Relaxed structures: Fm-3m ZrN(100) on Fm-3m InTe(111)

5 cells of ZrN(100) on 3 of InTe(111), with [001] along [10-1]; the film is strained by −0.6% and −4.3% in the plane and +1.0% along its normal. The learned potential PET-MAD placed the film on the substrate, for up to three pairs of terminations. DFT then relaxed up to 6 Å on each side of the interface, with the rest of the substrate held and the rest of the film rigid, and the same atoms of each slab alone.

The interface (12 In, 30 N, 12 Te and 30 Zr atoms), relaxed in r2SCAN+rVV10:
84
Lattice="4.3823 0 0 -2.1911 11.3855 0 0 0 40.32" pbc="T T F"
In 0.006 2.531 6.616
In 2.197 6.326 6.616
In 0.006 10.121 6.616
Te 2.192 1.264 8.561
Te 0.001 5.059 8.561
Te 2.192 8.855 8.561
In 2.193 3.793 10.362
In 0.002 7.588 10.362
In -2.189 11.383 10.362
Te 0 2.53 12.188
Te 2.191 6.325 12.188
Te 0 10.12 12.188
In 2.191 1.265 13.977
In 0 5.06 13.977
In 2.191 8.855 13.977
Te 2.191 3.819 15.699
Te -0.022 7.608 15.694
Te -2.188 11.38 15.709
In 2.207 6.317 17.547
In -0.016 2.52 17.61
In -0.022 10.123 17.568
Te 2.237 8.85 19.172
Te 2.187 1.192 19.304
Te -0.102 5.139 19.289
Zr 0.887 2.063 22.043
Zr 3.077 4.363 22.03
Zr 0.836 6.626 21.991
Zr -1.382 8.912 22.032
Zr 0.838 11.197 22
N 3.019 6.637 22.145
N -1.37 11.176 22.142
N 3.1 2.109 22.189
N 0.913 4.331 22.186
N 0.787 8.911 22.152
N 0.868 2.078 24.307
N 3.06 4.359 24.31
N 0.845 6.633 24.279
N -1.36 8.909 24.323
N 0.844 11.188 24.289
Zr 3.06 2.083 24.412
Zr 0.87 4.356 24.409
Zr 3.036 6.638 24.4
Zr 0.831 8.909 24.405
Zr -1.349 11.18 24.401
Zr 0.852 2.079 26.709
N 3.043 2.079 26.709
N 0.852 4.357 26.709
Zr 3.043 4.357 26.709
Zr 0.852 6.634 26.709
N 3.043 6.634 26.709
Zr -1.339 8.911 26.709
N 0.852 8.911 26.709
N -1.339 11.188 26.709
Zr 0.852 11.188 26.709
N 0.852 2.079 29.021
Zr 3.043 2.079 29.021
Zr 0.852 4.357 29.021
N 3.043 4.357 29.021
N 0.852 6.634 29.021
Zr 3.043 6.634 29.021
N -1.339 8.911 29.021
Zr 0.852 8.911 29.021
Zr -1.339 11.188 29.021
N 0.852 11.188 29.021
Zr 0.85 2.078 31.316
N 3.043 2.078 31.348
N 0.851 4.355 31.348
Zr 3.041 4.355 31.316
Zr 0.85 6.632 31.316
N 3.043 6.632 31.348
Zr -1.341 8.909 31.316
N 0.851 8.909 31.348
N -1.34 11.186 31.348
Zr 0.85 11.186 31.316
Zr 3.042 2.079 33.523
Zr 0.851 4.356 33.523
Zr 3.042 6.633 33.523
Zr 0.851 8.91 33.523
Zr -1.34 11.187 33.523
N 0.852 2.079 33.75
N 3.043 4.356 33.75
N 0.852 6.633 33.75
N -1.339 8.91 33.75
N 0.852 11.188 33.75

The strained slab of Fm-3m ZrN(100) alone (30 N and 30 Zr atoms), relaxed in r2SCAN+rVV10:
60
Lattice="4.3823 0 0 -2.1911 11.3855 0 0 0 25.6" pbc="T T F"
N 3.047 2.084 6.934
N 0.856 4.361 6.934
N 3.047 6.638 6.934
N 0.856 8.915 6.934
N -1.335 11.193 6.934
Zr 0.856 2.084 7.113
Zr 3.047 4.361 7.113
Zr 0.856 6.638 7.113
Zr -1.335 8.915 7.113
Zr 0.856 11.193 7.113
N 0.856 2.084 9.323
Zr 3.047 2.084 9.33
Zr 0.856 4.361 9.33
N 3.047 4.361 9.323
N 0.856 6.638 9.323
Zr 3.047 6.638 9.33
N -1.335 8.915 9.323
Zr 0.856 8.915 9.33
Zr -1.335 11.193 9.33
N 0.856 11.193 9.323
Zr 0.856 2.084 11.644
N 3.047 2.084 11.644
N 0.856 4.361 11.644
Zr 3.047 4.361 11.644
Zr 0.856 6.638 11.644
N 3.047 6.638 11.644
Zr -1.335 8.915 11.644
N 0.856 8.915 11.644
N -1.335 11.193 11.644
Zr 0.856 11.193 11.644
N 0.856 2.084 13.956
Zr 3.047 2.084 13.956
Zr 0.856 4.361 13.956
N 3.047 4.361 13.956
N 0.856 6.638 13.956
Zr 3.047 6.638 13.956
N -1.335 8.915 13.956
Zr 0.856 8.915 13.956
Zr -1.335 11.193 13.956
N 0.856 11.193 13.956
Zr 0.854 2.083 16.251
N 3.047 2.082 16.284
N 0.856 4.359 16.284
Zr 3.045 4.36 16.251
Zr 0.854 6.637 16.251
N 3.047 6.637 16.284
Zr -1.337 8.914 16.251
N 0.856 8.914 16.284
N -1.336 11.191 16.284
Zr 0.854 11.191 16.251
Zr 3.046 2.083 18.458
Zr 0.855 4.361 18.458
Zr 3.046 6.638 18.458
Zr 0.855 8.915 18.458
Zr -1.336 11.192 18.458
N 0.856 2.084 18.686
N 3.047 4.361 18.686
N 0.856 6.638 18.686
N -1.335 8.915 18.686
N 0.856 11.192 18.686

The interface (12 In, 30 N, 12 Te and 30 Zr atoms), relaxed in r2SCAN+rVV10:
84
Lattice="4.3823 0 0 -2.1911 11.3855 0 0 0 40.32" pbc="T T F"
Te 2.189 1.25 6.531
Te -0.002 5.045 6.531
Te 2.189 8.841 6.531
In 2.191 3.779 7.913
In 0 7.574 7.913
In 2.191 11.369 7.913
Te -0.002 2.534 10.008
Te 2.189 6.329 10.008
Te -0.002 10.124 10.008
In 2.191 1.265 11.674
In 0 5.06 11.674
In 2.191 8.855 11.674
Te 0 0 13.463
Te 2.191 3.795 13.463
Te 0 7.59 13.463
In 0.006 10.126 15.234
In 0.005 2.607 15.335
In 2.221 6.221 15.519
Te 2.19 1.221 17.246
Te 2.198 8.956 17.326
In -0.001 0.088 19
Te 0.002 5.296 19.045
In 0.005 8.351 19.21
In 2.194 3.304 19.308
Zr -0.006 0.181 22.123
Zr -0.006 4.745 22.065
Zr -0.005 9.298 22.139
N 2.185 0.187 22.186
Zr 2.185 2.449 22.181
N -0.006 2.471 22.221
N 2.185 4.768 22.24
Zr 2.186 7.025 22.203
N 2.186 9.294 22.206
N -0.006 7.006 22.262
N -0.005 0.193 24.429
N 2.185 2.467 24.45
N -0.006 4.74 24.405
N 2.185 7.023 24.414
N -0.005 9.297 24.432
Zr 2.186 0.189 24.499
Zr -0.006 2.465 24.503
Zr 2.185 4.738 24.504
Zr -0.006 7.016 24.508
Zr 2.186 9.31 24.499
Zr -0.006 0.192 26.812
N 2.186 0.192 26.812
N -0.006 2.469 26.812
Zr 2.186 2.469 26.812
Zr -0.006 4.746 26.812
N 2.186 4.746 26.812
N -0.006 7.023 26.812
Zr 2.186 7.023 26.812
Zr -0.006 9.3 26.812
N 2.186 9.3 26.812
N -0.006 0.192 29.125
Zr 2.186 0.192 29.125
Zr -0.006 2.469 29.125
N 2.186 2.469 29.125
N -0.006 4.746 29.125
Zr 2.186 4.746 29.125
Zr -0.006 7.023 29.125
N 2.186 7.023 29.125
N -0.006 9.3 29.125
Zr 2.186 9.3 29.125
Zr -0.007 0.19 31.419
Zr 2.184 2.467 31.419
Zr -0.007 4.744 31.419
Zr 2.184 7.021 31.419
Zr -0.007 9.299 31.419
N 2.185 0.19 31.452
N -0.006 2.467 31.452
N 2.185 4.744 31.452
N -0.006 7.021 31.452
N 2.185 9.298 31.452
Zr 2.185 0.191 33.626
Zr -0.006 2.468 33.626
Zr 2.185 4.745 33.626
Zr -0.006 7.022 33.626
Zr 2.185 9.299 33.626
N -0.005 0.191 33.854
N 2.186 2.468 33.854
N -0.005 4.745 33.854
N 2.186 7.023 33.854
N -0.005 9.3 33.854
